Relaxed structures from a DFT study of these cases:
- an O vacancy near the interface of amorphous SiO2 on amorphous InGaZnO4 (model 2)
- an O vacancy with added 2 H near the interface of amorphous SiO2 on amorphous InGaZnO4 (model 2)

They can include metastable forms and reference structures, such as a clean host or a free molecule. Learned potentials proposed many of the starting structures, and made any amorphous part.

A periodic cell (Ga20H2In20O149Si35Zn20), relaxed in r2SCAN:
246
Lattice="11 0 0 0 11 0 0 0 26.7144" pbc="T T T"
O 4.748 3.166 0.002
In 8.408 5.779 0.079
In 10.993 9.023 0.054
Zn 9.021 1.153 0.235
O 6.988 1.448 0.181
O 3.534 9.034 0.166
O 7.235 3.954 0.545
Zn 10.734 3.502 0.602
O 6.7 6.892 0.726
O 6.816 9.476 0.889
Zn 5.904 0.156 0.994
O 9.744 10.538 0.978
Ga 2.54 10.504 1.101
Zn 2.663 7.556 1.25
O 9.729 7.803 1.28
Zn 2.348 2.526 1.734
O 3.96 6.221 1.675
O 4.223 0.048 1.782
O 9.552 2.406 1.793
O 1.428 9.17 1.811
O 1.026 4.064 1.999
O 9.085 5.322 2.076
O 1.614 0.826 2.154
Zn 10.708 6.559 2.339
In 8.498 9.228 2.257
Zn 10.565 0.713 2.441
In 7.895 3.437 2.576
In 5.718 6.654 2.575
O 1.49 6.829 2.923
O 3.498 3.295 3.005
In 2.825 5.229 3.158
O 6.603 1.998 3.343
O 7.468 7.638 3.426
Ga 4.562 10.246 3.442
O 8.947 10.824 3.523
O 6.75 5.071 3.623
Ga 1.62 8.582 3.632
O 3.529 8.74 3.676
O 6.368 10.193 3.722
In 0.04 3.601 3.763
Ga 8.496 5.987 3.815
Zn 4.827 2.379 4.012
Zn 1.922 0.818 4.243
O 0.18 1.642 4.256
Ga 7.369 0.669 4.41
O 9.136 4.078 4.381
O 4.423 6.241 4.408
O 10.07 6.757 4.388
O 3.854 0.61 4.472
O 0.911 10.011 4.611
O 1.524 4.652 5.03
Zn 10.087 0.107 5.146
Zn 6.897 8.677 5.081
Ga 5.736 5.149 5.305
Ga 3.712 7.699 5.436
O 1.793 7.772 5.526
O 8.639 1.369 5.62
O 4.58 3.637 5.585
O 5.03 9.002 5.905
Ga 2.755 3.633 6.046
O 8.325 9.581 6.047
In 0.234 6.341 6.098
O 6.647 6.766 6.088
O 6.175 0.967 6.192
O 2.392 1.816 6.296
In 9.023 3.281 6.402
O 7.032 4.256 6.387
Ga 1.091 9.493 6.45
In 4.338 0.019 6.461
O 0.002 10.996 6.93
O 9.532 5.357 7.038
O 3.979 6.697 7.046
Zn 6.114 2.719 7.216
O 2.703 9.875 7.23
Zn 7.865 0.426 7.256
Ga 7.733 5.842 7.292
Ga 0.881 1.53 7.387
O 10.885 3.062 7.386
O 10.878 8.334 7.415
Zn 5.575 7.769 7.466
Ga 9.065 8.856 7.526
O 2.772 4.121 7.811
O 7.967 2.301 8.069
O 1.064 6.125 8.179
Ga 2.955 5.919 8.328
O 8.225 7.443 8.351
O 4.395 0.636 8.521
Zn 3.371 2.443 8.596
Zn 0.005 4.524 8.713
O 8.417 10.17 8.719
O 5.454 8.881 8.946
O 5.271 3.079 8.958
O 7.072 5.37 9.001
O 1.7 1.534 9.071
In 3.512 9.727 9.146
Ga 0.649 7.827 9.215
O 2.587 7.772 9.559
Ga 8.531 2.738 9.754
Ga 8.703 6.155 9.817
O 9.412 4.394 9.927
Ga 5.633 4.655 9.883
O 4.037 5.631 9.853
Zn 9.903 10.599 9.949
O 0.589 9.616 9.964
O 9.922 1.551 10.064
O 10.318 7.113 10.244
In 7.123 8.995 10.169
In 5.27 1.294 10.343
Ga 0.624 2.095 10.441
O 1.072 3.897 10.712
O 7.26 2.071 10.947
O 3.494 10.718 11.002
Ga 3.609 7.124 11.084
O 7.883 7.182 11.149
O 6.14 10.582 11.296
O 4.109 2.818 11.352
O 8.812 9.78 11.443
Ga 2.759 4.03 11.55
O 5.257 7.887 11.619
O 6.207 4.782 11.654
In 1.563 10.187 11.737
O 0.823 1.139 11.969
O 3.005 5.78 12.236
In 9.666 7.92 12.23
In 7.741 0.514 12.315
O 2.748 8.425 12.316
Zn 0.185 4.541 12.576
In 4.54 9.678 12.553
Zn 5.603 3.269 12.661
In 6.539 6.561 12.654
O 10.879 6.344 12.929
O 2.026 3.719 13.268
Zn 1.531 7.193 13.259
O 0.277 9.077 13.267
O 6.199 1.665 13.468
O 10.332 3.157 13.756
O 8.148 7.398 13.811
In 1.117 1.863 13.887
O 2.103 10.829 13.856
H 4.9 3.999 13.973
O 8.441 0.031 14.112
H 8.446 4.704 14.22
In 3.475 5.056 14.258
O 5.223 6.549 14.305
O 5.276 10.383 14.28
Si 0.954 9.912 14.52
Si 5.498 0.902 14.741
Si 9.361 3.767 14.913
O 4.092 1.661 15.116
O 2.276 6.574 15.076
O 10.874 10.981 15.105
Si 9.298 10.57 15.348
Si 8.2 7.768 15.399
O 8.421 2.658 15.614
O 9.255 8.97 15.592
O 1.642 2.504 15.715
Si 5.306 7.36 15.716
O 1.455 8.952 15.704
O 4.053 8.373 15.826
O 6.691 8.154 15.87
O 6.383 1.064 16.096
O 10.173 4.548 16.105
Si 2.546 7.83 16.09
Si 3.151 2.439 16.167
O 3.793 4.005 16.27
O 8.639 6.578 16.377
Si 7.825 1.544 16.632
O 8.838 0.293 16.713
O 5.082 6.228 16.867
Si 9.501 5.518 17.226
Si 4.71 4.765 17.419
O 3.166 1.859 17.662
O 6.051 3.955 17.711
O 2.427 7.521 17.659
O 7.765 2.131 18.135
O 8.52 4.682 18.191
O 10.541 6.272 18.205
O 0.728 0.796 18.439
Si 7.379 3.626 18.585
O 3.811 4.805 18.734
Si 2.024 1.763 18.797
Si 2.541 7.931 19.219
O 1.442 3.204 19.251
O 9.877 9.765 19.303
O 2.95 9.473 19.463
Si 10.84 0.062 19.597
Si 10.848 6.566 19.777
O 1.13 7.537 19.881
O 2.888 1.092 19.995
O 3.66 7.072 19.984
O 7.151 3.7 20.168
Si 3.833 5.492 20.2
O 9.895 1.141 20.375
O 0.113 5.132 20.509
O 9.68 7.431 20.513
Si 2.545 10.616 20.548
Si 1.274 4.001 20.656
Si 9.287 8.998 20.652
O 0.948 10.545 20.674
O 5.247 5.344 20.905
O 2.648 4.783 21.031
O 7.692 9.073 20.995
Si 6.431 4.404 21.43
Si 9.386 0.607 21.83
O 1.01 2.868 21.784
O 9.815 9.995 21.879
O 7.765 0.556 21.956
O 3.191 10.475 21.99
O 7.417 5.354 22.246
O 5.766 3.228 22.303
Si 7.235 10.025 22.26
O 5.645 9.886 22.355
O 10.052 1.543 22.96
Si 4.379 10.593 23.052
Si 0.489 2.27 23.186
O 9.675 4.985 23.401
O 8.788 7.379 23.351
O 4.831 1.08 23.47
Si 8.29 5.833 23.512
Si 5.253 2.613 23.675
O 7.839 9.716 23.741
O 1.396 1.206 24.032
O 3.908 3.358 24.238
O 0.523 3.479 24.245
O 0.974 6.005 24.293
Si 8.87 8.632 24.378
O 3.842 9.871 24.381
Si 10.816 4.891 24.509
O 6.427 2.814 24.785
O 3.254 7.302 24.849
O 10.315 9.124 24.826
O 7.582 5.583 24.913
Si 2.066 6.361 25.429
O 5.597 8.34 25.444
Si 4.007 8.637 25.393
Si 1.202 1.249 25.658
Si 3.442 3.511 25.773
O 8.17 8.136 25.788
O 2.726 4.941 25.985
O 10.254 4.907 26.051
O 10.779 1.819 26.186
O 2.369 2.336 26.288
O 1.528 10.787 26.26
Si 6.356 2.903 26.405
Si 6.748 8.242 26.542
O 1.3 7.153 26.609

A periodic cell (Ga20H2In20O149Si35Zn20, charge +3, net moment 1 μB), relaxed in r2SCAN:
246
Lattice="11 0 0 0 11 0 0 0 26.7144" pbc="T T T"
O 4.726 3.165 0.003
In 10.968 9.007 0.021
In 8.368 5.797 0.054
Zn 8.995 1.159 0.206
O 6.977 1.464 0.193
O 3.514 9.012 0.177
Zn 10.727 3.52 0.569
O 7.216 3.965 0.557
O 6.643 6.88 0.733
Zn 5.843 0.143 0.881
O 6.752 9.464 0.893
O 9.698 10.529 0.941
Ga 2.519 10.482 1.075
Zn 2.636 7.533 1.235
O 9.711 7.798 1.266
Zn 2.358 2.522 1.694
O 3.907 6.19 1.703
O 4.194 0.063 1.757
O 1.415 9.158 1.814
O 9.59 2.428 1.859
O 1.03 4.07 1.975
O 1.573 0.826 2.131
O 9.057 5.334 2.072
In 8.468 9.209 2.207
Zn 10.694 6.554 2.301
Zn 10.556 0.668 2.376
In 7.873 3.456 2.551
In 5.668 6.649 2.574
O 1.442 6.817 2.981
O 3.396 3.237 3.113
In 2.765 5.199 3.152
O 6.597 2.021 3.358
O 7.413 7.65 3.414
Ga 4.545 10.253 3.404
O 8.963 10.798 3.491
O 6.723 5.079 3.639
Ga 1.629 8.581 3.614
In 10.974 3.516 3.665
O 3.538 8.734 3.701
Ga 8.459 6.015 3.778
O 6.337 10.198 3.764
Zn 4.821 2.366 4.026
Zn 1.914 0.785 4.143
Ga 7.407 0.647 4.298
O 0.206 1.626 4.355
O 9.121 4.082 4.376
O 9.993 6.819 4.39
O 3.821 0.597 4.46
O 4.384 6.216 4.451
O 0.913 9.986 4.618
O 1.462 4.622 5.04
Zn 10.091 0.092 5.122
Zn 6.857 8.669 5.069
Ga 5.722 5.143 5.307
Ga 3.711 7.675 5.464
O 8.577 1.309 5.609
O 4.585 3.625 5.631
O 1.804 7.761 5.57
Ga 2.741 3.623 6.003
In 0.243 6.325 5.965
O 5.002 8.984 5.972
O 6.631 6.774 6.122
O 8.264 9.579 6.058
O 6.085 1.006 6.292
In 8.956 3.224 6.326
In 4.278 0.013 6.445
O 2.466 1.804 6.42
O 7.02 4.26 6.425
Ga 1.099 9.464 6.444
O 10.96 10.937 6.944
O 9.557 5.32 7.027
O 3.972 6.685 7.141
Zn 7.754 0.402 7.209
Zn 6.051 2.738 7.239
Ga 7.757 5.844 7.253
O 2.669 9.89 7.289
Ga 0.863 1.467 7.351
O 10.783 2.939 7.366
O 10.878 8.315 7.436
Zn 5.56 7.782 7.499
Ga 9.092 8.891 7.486
O 2.711 4.102 7.793
O 7.95 2.321 8.124
O 1.039 6.133 8.237
Ga 2.906 5.859 8.342
O 8.316 7.437 8.342
Zn 10.92 4.535 8.374
Zn 3.316 2.363 8.463
O 4.383 0.595 8.575
O 8.409 10.2 8.7
O 5.204 3.076 9.044
O 7.061 5.405 9.008
O 1.651 1.496 9.061
O 5.421 8.79 9.073
Ga 0.649 7.824 9.186
In 3.513 9.734 9.186
O 2.579 7.801 9.635
Ga 8.565 2.767 9.767
Ga 5.586 4.714 9.809
Ga 8.634 6.249 9.791
Zn 9.923 10.712 9.832
O 9.463 4.497 9.997
O 3.86 5.485 10.013
O 0.504 9.582 9.96
In 7.143 9.119 10.144
O 9.942 1.629 10.239
In 5.257 1.257 10.339
O 10.428 7.018 10.411
Ga 0.692 2.139 10.462
O 1.237 3.932 10.726
O 7.296 2.171 11.056
O 7.886 7.296 11.136
O 3.519 10.785 11.146
Zn 10.926 5.243 11.233
Ga 3.563 7.204 11.16
O 8.877 9.893 11.398
O 6.18 10.618 11.389
Ga 2.913 4.227 11.508
O 4.067 2.672 11.584
O 6.051 4.88 11.639
In 1.509 10.129 11.687
O 5.205 7.892 11.796
O 1.076 1.184 11.957
In 9.615 8.123 12.268
In 7.825 0.523 12.377
Zn 6.052 3.196 12.357
O 2.914 5.907 12.363
O 2.73 8.49 12.361
In 6.564 6.601 12.657
In 4.567 9.708 12.694
O 10.855 6.282 12.916
In 2.79 1.641 13.043
O 2.445 3.657 13.4
Zn 1.539 7.29 13.377
O 0.336 9.055 13.351
O 6.176 1.762 13.482
H 10.573 5.705 13.655
H 0.662 3.759 13.757
O 8.238 7.314 13.756
O 2.238 10.784 13.84
O 10.746 3.801 14.112
O 8.442 10.76 14.119
In 3.468 5.179 14.345
O 5.382 6.128 14.423
O 5.271 10.541 14.43
Si 1.035 9.989 14.577
Si 5.558 1.065 14.819
O 3.965 1.747 15.076
O 2.208 6.628 15.151
O 10.865 10.87 15.22
Si 8.406 7.503 15.379
Si 9.312 10.378 15.396
Si 10.74 3.166 15.628
O 9.35 8.77 15.629
O 1.314 2.545 15.679
O 4.257 8.141 15.732
O 1.714 9.077 15.713
O 9.337 2.322 15.751
Si 5.453 7.053 15.81
O 6.62 1.472 15.973
O 9.125 6.206 15.986
O 6.901 7.712 15.959
Si 2.887 2.489 16.126
Si 2.686 7.871 16.132
O 3.656 3.987 16.241
Si 8.141 1.538 16.615
O 8.695 0.034 16.737
O 10.664 4.287 16.787
O 5.108 6.023 16.991
Si 9.601 5.4 17.322
Si 4.617 4.586 17.514
O 2.907 1.822 17.554
O 2.583 7.599 17.692
O 5.884 3.675 17.837
O 8.269 4.776 17.972
O 7.995 2.194 18.069
O 10.32 6.374 18.363
O 0.58 0.787 18.464
Si 7.353 3.587 18.566
O 3.627 4.713 18.739
Si 1.882 1.731 18.822
O 1.352 3.183 19.28
Si 2.583 7.912 19.292
O 9.801 9.734 19.39
O 2.999 9.435 19.593
Si 10.753 0.034 19.669
O 1.133 7.52 19.849
O 2.847 1.063 19.92
Si 10.817 6.598 19.897
O 3.652 6.978 20.033
O 7.264 3.659 20.159
Si 3.78 5.392 20.222
O 9.83 1.132 20.441
O 0.096 5.134 20.552
Si 2.519 10.625 20.589
Si 1.22 3.97 20.704
O 9.725 7.456 20.721
O 0.921 10.529 20.68
O 5.249 5.172 20.764
Si 9.246 8.998 20.773
O 2.617 4.704 21.091
O 7.649 9.052 21.077
Si 6.454 4.331 21.402
O 0.932 2.823 21.801
Si 9.302 0.62 21.9
O 7.683 0.548 22
O 9.774 10.025 21.966
O 3.138 10.62 22.044
O 7.357 5.348 22.231
O 5.795 3.158 22.283
Si 7.155 10.017 22.315
O 5.564 9.868 22.378
O 9.955 1.571 23.025
Si 4.335 10.615 23.1
Si 0.411 2.265 23.219
O 9.621 4.998 23.395
O 8.698 7.384 23.363
Si 8.223 5.832 23.506
O 4.859 1.062 23.571
Si 5.27 2.606 23.683
O 7.76 9.722 23.8
O 1.331 1.198 24.044
O 3.916 3.362 24.223
O 0.474 3.487 24.26
O 0.927 6.011 24.289
Si 8.805 8.627 24.394
O 3.768 9.87 24.403
Si 10.764 4.903 24.501
O 6.436 2.846 24.793
O 10.259 9.11 24.819
O 7.517 5.57 24.907
O 3.212 7.288 24.853
Si 2.026 6.343 25.423
O 5.556 8.334 25.431
Si 3.964 8.622 25.388
Si 1.172 1.24 25.665
Si 3.427 3.505 25.75
O 8.129 8.113 25.817
O 2.689 4.921 25.972
O 10.207 4.922 26.049
O 10.76 1.82 26.219
O 2.361 2.316 26.282
O 1.485 10.77 26.262
Si 6.339 2.92 26.405
Si 6.69 8.226 26.54
O 1.266 7.128 26.62

A periodic cell (Ga20H2In20O149Si35Zn20, charge +4), relaxed in r2SCAN:
246
Lattice="11 0 0 0 11 0 0 0 26.7144" pbc="T T T"
In 8.342 5.747 0.012
O 6.971 1.393 0.089
O 3.513 9.017 0.186
O 7.263 3.875 0.509
Zn 10.728 3.512 0.579
O 6.648 6.843 0.71
Zn 5.818 0.104 0.84
O 9.611 10.494 0.814
O 6.723 9.426 0.876
Ga 2.509 10.482 1.085
Zn 2.643 7.541 1.237
O 9.716 7.811 1.261
Zn 2.385 2.505 1.682
O 3.911 6.191 1.681
O 4.176 0.078 1.751
O 1.392 9.17 1.81
O 9.725 2.431 1.981
O 1.068 4.06 1.967
O 9.067 5.315 2.003
Zn 10.511 0.58 2.179
O 1.499 0.844 2.178
Zn 10.723 6.527 2.214
In 8.443 9.197 2.195
In 7.937 3.44 2.53
In 5.671 6.65 2.557
O 1.442 6.811 2.985
O 3.434 3.219 3.09
In 2.778 5.181 3.113
O 6.648 2.013 3.308
O 7.406 7.647 3.386
Ga 4.585 10.24 3.393
O 9.039 10.804 3.436
In 0.023 3.347 3.621
O 6.766 5.071 3.587
Ga 1.617 8.583 3.605
Ga 8.481 6.017 3.697
O 3.534 8.74 3.684
O 6.397 10.195 3.699
Zn 4.873 2.36 3.979
Zn 1.937 0.754 4.146
Ga 7.44 0.654 4.288
O 9.223 4.108 4.334
O 9.971 6.907 4.273
O 3.86 0.595 4.426
O 4.428 6.225 4.434
O 0.94 9.982 4.633
O 0.411 1.731 4.799
O 1.549 4.616 4.98
Zn 10.163 0.071 5.083
Zn 6.926 8.673 5.063
Ga 5.808 5.164 5.266
Ga 3.731 7.696 5.43
O 8.663 1.306 5.554
O 4.684 3.646 5.593
O 1.786 7.744 5.561
In 0.271 6.253 5.699
O 5.062 8.995 5.91
Ga 2.841 3.65 5.958
O 8.373 9.552 6.039
O 6.682 6.772 6.112
O 6.178 0.994 6.173
In 9.057 3.218 6.279
O 7.153 4.279 6.346
In 4.351 0.034 6.407
O 2.643 1.84 6.455
Ga 1.137 9.443 6.486
O 9.707 5.344 6.908
O 0.008 10.924 6.953
Zn 6.13 2.761 7.126
O 3.932 6.784 7.122
Zn 7.835 0.405 7.164
Ga 0.916 1.501 7.167
Ga 7.872 5.852 7.205
O 2.749 9.889 7.237
O 10.813 2.941 7.426
Zn 5.598 7.765 7.452
Ga 9.181 8.888 7.504
O 10.982 8.36 7.601
O 2.697 4.154 7.735
O 7.967 2.311 8.069
Zn 0.035 4.592 8.283
Ga 2.956 5.87 8.331
O 8.473 7.37 8.286
Zn 3.351 2.389 8.392
O 4.5 0.614 8.523
O 1.128 6.116 8.598
O 8.402 10.183 8.677
O 5.235 3.173 8.853
O 7.105 5.409 8.94
O 1.71 1.443 8.953
O 5.444 8.783 9.01
In 3.591 9.773 9.132
Ga 0.636 7.803 9.336
Ga 8.558 2.818 9.712
Ga 5.601 4.752 9.774
Ga 8.607 6.25 9.804
O 2.5 8.053 9.832
O 4.011 5.741 9.905
Zn 9.812 10.81 9.882
O 9.457 4.513 9.97
O 9.95 1.695 10.117
In 7.055 9.26 10.14
In 5.318 1.417 10.237
Ga 0.724 2.071 10.316
O 0.12 9.413 10.361
O 10.42 6.921 10.596
O 1.282 3.787 10.837
O 7.296 2.222 11.022
O 7.879 7.467 11.028
O 3.455 10.706 11.042
Zn 10.944 5.125 11.204
Ga 3.588 7.208 11.187
O 4.34 2.945 11.324
O 8.668 10.094 11.415
O 6.059 10.758 11.351
O 6.283 4.967 11.547
Ga 2.93 4.04 11.631
In 1.588 10.056 11.681
O 0.877 1.054 11.838
O 5.221 7.981 11.806
In 9.659 8.382 12.018
Zn 6.052 3.308 12.339
O 2.987 5.788 12.334
In 7.638 0.609 12.484
O 2.748 8.418 12.52
In 6.639 6.694 12.578
In 4.505 9.803 12.661
O 0.115 5.682 13.124
Zn 1.513 7.119 13.386
O 0.292 8.858 13.397
O 2.711 3.464 13.452
H 10.266 5.973 13.496
In 1.523 1.813 13.588
O 6.218 1.943 13.573
O 8.488 7.193 13.601
H 0.015 4.152 13.791
O 2.066 10.8 13.827
O 10.777 3.232 14.109
O 8.481 10.797 14.124
In 3.533 5.119 14.342
O 5.436 6.071 14.311
O 5.412 10.595 14.297
Si 0.984 9.836 14.575
Si 5.577 1.1 14.832
O 2.287 6.542 15.175
Si 8.505 7.431 15.236
O 10.863 10.799 15.219
O 4.051 1.627 15.278
Si 9.294 10.322 15.399
O 4.328 8.106 15.628
O 9.398 8.71 15.564
Si 5.524 7.016 15.678
O 6.969 7.692 15.699
O 1.758 8.993 15.691
O 1.416 2.397 15.757
Si 10.778 3.007 15.765
O 9.137 6.136 15.938
O 6.671 1.396 16.001
O 9.418 2.185 16.013
Si 2.778 7.819 16.097
Si 3.046 2.434 16.248
O 3.723 3.972 16.256
Si 8.126 1.394 16.741
O 10.786 4.317 16.674
O 8.677 10.885 16.781
O 5.241 6.002 16.892
Si 9.639 5.343 17.271
Si 4.685 4.624 17.511
O 2.983 1.892 17.717
O 2.752 7.606 17.668
O 5.908 3.671 17.879
O 8.372 4.573 17.877
O 7.913 2.034 18.191
O 10.297 6.314 18.344
O 0.611 0.836 18.499
Si 7.379 3.507 18.586
O 3.662 4.843 18.696
Si 1.901 1.774 18.927
O 1.355 3.236 19.317
Si 2.616 7.956 19.254
O 9.78 9.785 19.372
O 3.005 9.491 19.542
Si 10.76 0.055 19.677
O 1.122 7.58 19.692
Si 10.834 6.634 19.853
O 2.812 1.099 20.064
O 3.622 7.042 20.101
O 7.322 3.687 20.168
Si 3.814 5.455 20.212
O 9.858 1.164 20.458
O 0.165 5.218 20.579
Si 2.505 10.605 20.616
Si 1.259 4.031 20.739
O 5.309 5.239 20.684
O 9.744 7.494 20.673
O 0.908 10.489 20.674
Si 9.245 9.028 20.752
O 2.692 4.709 21.09
O 7.649 9.066 21.067
Si 6.473 4.378 21.373
O 0.94 2.887 21.831
Si 9.305 0.639 21.904
O 7.685 0.565 22.001
O 9.769 10.043 21.958
O 3.105 10.485 22.073
O 5.758 3.233 22.247
O 7.382 5.384 22.2
Si 7.159 10.029 22.308
O 5.571 9.87 22.381
O 9.959 1.587 23.034
Si 4.331 10.608 23.09
Si 0.416 2.283 23.227
O 8.727 7.386 23.348
O 4.808 1.099 23.449
O 9.629 4.986 23.398
Si 8.24 5.838 23.485
Si 5.237 2.629 23.626
O 7.765 9.728 23.794
O 1.328 1.198 24.043
O 3.891 3.368 24.206
O 0.482 3.481 24.296
O 0.924 6.011 24.294
Si 8.81 8.627 24.379
Si 10.767 4.899 24.508
O 3.823 9.929 24.456
O 6.415 2.827 24.735
O 3.176 7.331 24.841
O 10.262 9.127 24.798
O 7.502 5.565 24.868
Si 2.028 6.348 25.421
O 5.543 8.287 25.421
Si 3.965 8.636 25.393
Si 1.16 1.246 25.661
Si 3.426 3.507 25.738
O 8.131 8.101 25.796
O 2.711 4.935 25.967
O 10.209 4.911 26.055
O 10.723 1.802 26.211
O 2.34 2.329 26.286
Si 6.341 2.874 26.349
O 1.472 10.788 26.286
Si 6.689 8.191 26.518
O 1.263 7.112 26.635
Zn 8.94 1.043 26.655
O 4.734 3.138 26.688
In 10.961 8.969 26.707

A periodic cell (Ga20H2In20O149Si35Zn20, charge +4), relaxed in r2SCAN:
246
Lattice="11 0 0 0 11 0 0 0 26.7144" pbc="T T T"
In 8.33 5.729 0.042
In 10.94 8.963 0.017
O 6.956 1.378 0.059
O 3.5 9.012 0.183
O 7.265 3.851 0.546
Zn 10.703 3.522 0.649
O 6.634 6.826 0.716
Zn 5.791 0.085 0.778
O 9.567 10.508 0.813
O 6.691 9.41 0.872
Ga 2.494 10.487 1.074
Zn 2.636 7.531 1.234
O 9.709 7.842 1.325
O 4.161 0.102 1.72
Zn 2.341 2.539 1.693
O 3.907 6.178 1.69
O 1.381 9.19 1.806
O 1.051 4.093 2.027
Zn 10.474 0.616 2.146
O 9.771 2.479 2.104
O 9.06 5.334 2.056
O 1.472 0.865 2.174
In 8.404 9.229 2.211
Zn 10.701 6.55 2.289
In 7.952 3.453 2.587
In 5.676 6.627 2.56
O 1.453 6.842 2.956
O 3.374 3.226 3.136
In 2.752 5.206 3.136
O 6.646 2.035 3.343
Ga 4.593 10.254 3.345
O 7.414 7.642 3.399
O 9.023 10.834 3.459
O 6.774 5.078 3.624
Ga 1.62 8.594 3.598
In 0.039 3.41 3.728
O 3.543 8.76 3.666
O 6.403 10.206 3.66
Ga 8.498 6.026 3.777
Zn 4.856 2.379 3.938
Zn 1.945 0.764 4.102
Ga 7.42 0.675 4.343
O 3.867 0.594 4.406
O 9.215 4.138 4.417
O 4.432 6.238 4.42
O 10 6.885 4.39
O 0.938 10.013 4.597
O 0.48 1.766 4.904
Zn 6.907 8.683 5.025
Zn 10.161 0.103 5.061
O 1.524 4.674 5.069
Ga 5.801 5.194 5.285
Ga 3.737 7.71 5.403
O 8.697 1.367 5.58
O 4.688 3.666 5.578
O 1.812 7.782 5.55
O 5.073 8.989 5.904
Ga 2.869 3.712 5.963
In 0.216 6.362 5.971
O 8.296 9.572 6.049
O 6.227 0.923 6.102
O 6.715 6.771 6.122
O 2.703 1.888 6.434
In 9.066 3.284 6.376
O 7.096 4.277 6.401
Ga 1.125 9.462 6.438
In 4.367 10.995 6.367
O 0 10.916 6.926
Ga 0.922 1.498 7.006
Zn 6.138 2.677 6.98
O 9.61 5.333 7.098
O 4.045 6.735 7.056
Zn 7.906 0.423 7.181
O 2.736 9.881 7.224
Ga 7.797 5.814 7.292
Zn 5.646 7.802 7.443
O 10.837 2.914 7.488
O 10.88 8.32 7.455
Ga 9.088 8.843 7.482
O 2.698 4.229 7.777
O 7.976 2.322 8.095
Zn 0.676 4.396 8.17
O 1.127 6.238 8.218
Zn 3.366 2.274 8.313
Ga 2.993 6.058 8.328
O 8.285 7.397 8.388
O 4.6 0.466 8.476
O 5.173 2.957 8.662
O 8.444 10.171 8.684
O 1.72 1.458 8.847
O 7.005 5.299 9.101
O 5.455 8.665 9.088
In 3.607 9.712 9.109
Ga 0.642 7.845 9.216
Ga 5.437 4.5 9.595
O 2.616 7.836 9.63
Ga 8.579 2.779 9.749
Ga 8.622 6.192 9.842
Zn 9.944 10.727 9.837
O 3.974 5.629 9.921
O 9.974 1.651 10.11
In 7.185 9.086 10.109
O 0.485 9.55 10.064
In 5.374 1.275 10.222
Ga 0.731 2.155 10.172
O 9.241 4.474 10.401
O 10.441 6.96 10.396
O 1.352 3.935 10.602
O 7.297 2.095 10.995
O 3.605 10.809 10.986
O 4.754 3.454 11.133
O 7.908 7.322 11.141
Zn 10.938 5.146 11.222
Ga 3.624 7.245 11.157
O 6.2 10.588 11.31
O 8.881 9.914 11.387
Ga 3.037 4.232 11.451
O 1.061 1.241 11.694
In 1.637 10.252 11.66
H 8.043 4.646 11.89
O 5.252 7.876 11.852
In 9.692 8.142 12.202
O 2.939 5.912 12.315
O 2.789 8.569 12.35
In 7.764 0.45 12.422
Zn 6.241 3.204 12.418
O 7.271 4.762 12.479
In 4.603 9.797 12.621
In 6.665 6.711 12.772
O 10.94 6.233 12.882
O 2.917 3.471 13.205
Zn 1.585 7.322 13.336
O 0.341 9.023 13.326
O 6.077 1.649 13.395
In 1.414 2.056 13.505
H 10.639 5.723 13.652
O 1.985 0.004 13.772
O 8.361 7.428 13.757
O 10.791 3.299 13.995
O 8.452 10.674 14.132
In 3.451 5.124 14.324
O 5.35 6.113 14.393
O 5.306 10.456 14.403
Si 0.978 9.992 14.539
Si 5.518 1.005 14.801
O 2.24 6.626 15.1
O 4.039 1.627 15.256
O 10.824 10.848 15.253
Si 8.451 7.504 15.39
Si 9.28 10.332 15.45
Si 10.707 3.085 15.588
O 1.795 9.107 15.594
O 1.422 2.471 15.68
O 4.281 8.141 15.724
O 9.394 8.741 15.743
Si 5.455 7.037 15.782
O 6.65 1.438 15.89
O 9.335 2.267 15.913
O 6.911 7.688 15.88
O 9.105 6.165 15.969
Si 2.709 7.881 16.084
Si 3.005 2.422 16.206
O 3.684 3.973 16.223
O 10.742 4.32 16.619
Si 8.089 1.472 16.671
O 8.634 10.965 16.779
O 5.121 6.027 16.977
Si 9.634 5.339 17.27
Si 4.625 4.595 17.506
O 2.539 7.637 17.641
O 2.928 1.888 17.681
O 5.889 3.685 17.83
O 8.356 4.613 17.914
O 7.87 2.074 18.138
O 10.326 6.297 18.342
O 0.572 0.821 18.496
Si 7.346 3.535 18.568
O 3.621 4.727 18.72
Si 1.86 1.769 18.9
Si 2.543 7.942 19.245
O 1.307 3.22 19.325
O 9.758 9.77 19.381
O 2.953 9.468 19.554
Si 10.728 0.051 19.681
O 1.093 7.545 19.797
Si 10.792 6.604 19.874
O 2.788 1.09 20.025
O 3.615 7.008 19.982
O 7.254 3.692 20.154
Si 3.766 5.427 20.196
O 9.817 1.151 20.468
O 0.083 5.18 20.603
Si 2.475 10.611 20.608
Si 1.206 4.017 20.743
O 5.244 5.234 20.732
O 9.681 7.469 20.664
O 0.878 10.507 20.691
Si 9.211 9.011 20.753
O 2.619 4.739 21.09
O 7.617 9.058 21.076
Si 6.426 4.367 21.38
O 0.918 2.872 21.847
Si 9.281 0.619 21.915
O 7.661 0.552 22.03
O 9.738 10.02 21.966
O 3.093 10.526 22.064
O 7.343 5.355 22.226
O 5.731 3.204 22.251
Si 7.134 10.015 22.322
O 5.546 9.862 22.395
O 9.938 1.561 23.051
Si 4.308 10.608 23.096
Si 0.39 2.269 23.238
O 9.59 4.957 23.434
O 8.708 7.361 23.367
O 4.805 1.083 23.504
Si 8.205 5.816 23.508
Si 5.223 2.622 23.642
O 7.74 9.704 23.811
O 1.302 1.193 24.066
O 3.873 3.36 24.222
O 0.449 3.46 24.317
O 0.89 5.992 24.314
Si 8.792 8.608 24.391
O 3.789 9.906 24.448
Si 10.737 4.878 24.535
O 6.403 2.852 24.746
O 3.155 7.314 24.843
O 10.237 9.125 24.82
O 7.476 5.559 24.9
Si 2.002 6.34 25.429
O 5.525 8.269 25.421
Si 3.945 8.62 25.388
Si 1.132 1.259 25.681
Si 3.412 3.507 25.754
O 8.122 8.085 25.816
O 2.692 4.932 25.983
O 10.19 4.893 26.09
O 10.694 1.806 26.255
O 2.317 2.338 26.308
O 1.443 10.797 26.295
Si 6.334 2.878 26.36
Si 6.671 8.17 26.518
Zn 8.905 0.992 26.552
O 1.244 7.116 26.64
O 4.725 3.14 26.703
